Relaxed point defects in Gd2Hf2O7 (Fd-3m)

Each is one defect in a periodic cell, named by the atoms that it adds and removes. Nearby atoms may have rearranged, and its site needn't be the most stable one. Unless it was free, the lattice is the bulk crystal's, which may come from another functional.

One Hf vacancy (Gd16Hf15O56, net moment 2 μB), relaxed in r2SCAN:
87
Lattice="0 10.535 0 10.535 0 0 10.535 10.535 -10.535" pbc="T T T"
Hf 18.564 13.138 -10.523
Hf 20.816 15.665 -10.437
Gd 15.618 15.888 -10.444
Hf 13.167 18.47 -10.38
O 11.808 17.038 -9.72
O 14.531 19.791 -9.723
O 16.978 14.111 -9.591
O 17.185 9.567 -9.365
O 11.797 11.834 -9.263
O 19.401 11.822 -9.271
O 14.762 11.931 -9.333
O 19.667 14.427 -9.283
O 11.701 14.561 -9.251
O 17.088 17.137 -9.313
O 9.333 17.051 -9.197
O 11.947 19.574 -9.116
O 14.284 17.219 -8.974
O 9.272 9.158 -8.913
O 14.404 14.598 -8.821
Hf 12.883 15.81 -8.231
Hf 10.606 18.323 -8.07
Gd 15.951 8.032 -8.012
Hf 18.474 10.496 -7.991
Gd 13.179 10.662 -7.989
Hf 15.829 13.306 -7.981
Gd 10.451 13.111 -7.858
Gd 7.818 15.824 -7.808
O 16.877 11.634 -7.535
O 12.053 17.227 -6.951
O 17.003 14.281 -6.713
O 9.321 6.986 -6.584
O 11.154 9.2 -6.563
O 14.408 9.219 -6.639
O 7.036 9.315 -6.594
O 9.057 11.529 -6.598
O 14.515 12.377 -6.646
O 12.375 14.619 -6.599
O 6.563 6.706 -6.503
O 9.302 14.536 -6.53
O 11.803 11.87 -6.212
Gd 15.831 10.665 -5.587
O 14.858 6.433 -5.462
Hf 7.808 7.835 -5.379
Gd 12.835 8.22 -5.312
Hf 10.367 10.655 -5.303
Hf 13.175 13.204 -5.29
Gd 10.635 15.829 -5.336
Gd 7.891 13.423 -5.097
O 9.036 9.318 -4.39
O 4.566 6.225 -4.272
O 14.407 14.354 -4.162
O 6.362 8.433 -4.072
O 14.003 11.646 -4.088
O 6.539 11.756 -4.125
O 8.74 6.654 -3.953
O 11.691 9.735 -3.971
O 11.904 6.64 -3.904
O 9.562 11.991 -3.918
O 11.817 13.975 -3.938
O 9.366 4.142 -3.767
O 3.707 8.892 -3.413
O 6.777 3.943 -3.287
Gd 13.157 5.021 -2.752
Gd 10.338 8.03 -2.836
Gd 5.095 13.031 -2.796
Gd 7.931 10.672 -2.656
Hf 8.073 5.31 -2.607
Hf 13.101 10.461 -2.641
Hf 10.398 2.798 -2.525
Hf 5.269 7.919 -2.52
O 11.855 11.913 -1.76
O 6.561 6.442 -1.681
O 6.093 9.293 -1.43
O 9.135 9.257 -1.394
O 3.945 11.313 -1.403
O 9.25 1.496 -1.314
O 3.993 3.873 -1.308
O 11.561 4.177 -1.345
O 9.499 6.47 -1.345
O 3.75 6.864 -1.321
O 1.619 9.035 -1.305
O 8.895 3.991 -1.235
O 6.577 1.468 -0.966
Gd 2.582 2.587 -0.062
Hf 5.287 0.125 -0.008
Gd 7.972 7.86 -0.003
Gd 10.542 10.483 -0.042
